Relaxed crystal structures

Ho2Ni12Ge7 (P-6), relaxed in r2SCAN:
{"group": "P-6", "cell": {"a": 9.339, "c": 3.725}, "sites": [["Ho", "1a", 0, 0, 0], ["Ho", "1d", "1/3", "2/3", 0.5], ["Ni", "3j", 0.1118, 0.3864, 0], ["Ni", "3j", 0.3858, 0.2043, 0], ["Ni", "3k", 0.0397, 0.757, 0.5], ["Ni", "3k", 0.5533, 0.1272, 0.5], ["Ge", "1e", "2/3", "1/3", 0], ["Ge", "3j", 0.0642, 0.6088, 0], ["Ge", "3k", 0.2612, 0.0344, 0.5]]}

Er2Ni12As7 (P-6), relaxed in r2SCAN:
{"group": "P-6", "cell": {"a": 9.274, "c": 3.783}, "sites": [["Er", "1a", 0, 0, 0], ["Er", "1d", "1/3", "2/3", 0.5], ["Ni", "3j", 0.1037, 0.3921, 0], ["Ni", "3j", 0.387, 0.2057, 0], ["Ni", "3k", 0.0445, 0.7606, 0.5], ["Ni", "3k", 0.5508, 0.122, 0.5], ["As", "1e", "2/3", "1/3", 0], ["As", "3j", 0.0725, 0.6228, 0], ["As", "3k", 0.2591, 0.0361, 0.5]]}

Sc2Rh12P7 (P-6), relaxed in r2SCAN:
{"group": "P-6", "cell": {"a": 9.544, "c": 3.746}, "sites": [["Sc", "1a", 0, 0, 0], ["Sc", "1d", "1/3", "2/3", 0.5], ["Rh", "3j", 0.1213, 0.4054, 0], ["Rh", "3j", 0.3972, 0.219, 0], ["Rh", "3k", 0.0482, 0.7896, 0.5], ["Rh", "3k", 0.5173, 0.0691, 0.5], ["P", "1e", "2/3", "1/3", 0], ["P", "3j", 0.0761, 0.6189, 0], ["P", "3k", 0.2601, 0.0459, 0.5]]}

Sc2Fe12P7 (P-6), no spin, relaxed in r2SCAN:
{"group": "P-6", "cell": {"a": 8.737, "c": 3.569}, "sites": [["Sc", "1a", 0, 0, 0], ["Sc", "1d", "1/3", "2/3", 0.5], ["Fe", "3j", 0.092, 0.3913, 0], ["Fe", "3j", 0.3909, 0.214, 0], ["Fe", "3k", 0.0529, 0.7681, 0.5], ["Fe", "3k", 0.5512, 0.1245, 0.5], ["P", "1e", "2/3", "1/3", 0], ["P", "3j", 0.0827, 0.6334, 0], ["P", "3k", 0.2624, 0.045, 0.5]]}

Sc2Os12P7 (P-6), relaxed in r2SCAN:
{"group": "P-6", "cell": {"a": 9.327, "c": 3.96}, "sites": [["Sc", "1a", 0, 0, 0], ["Sc", "1d", "1/3", "2/3", 0.5], ["Os", "3j", 0.092, 0.4041, 0], ["Os", "3j", 0.3964, 0.2315, 0], ["Os", "3k", 0.0581, 0.7805, 0.5], ["Os", "3k", 0.5401, 0.1252, 0.5], ["P", "1e", "2/3", "1/3", 0], ["P", "3j", 0.0997, 0.6471, 0], ["P", "3k", 0.2607, 0.0504, 0.5]]}
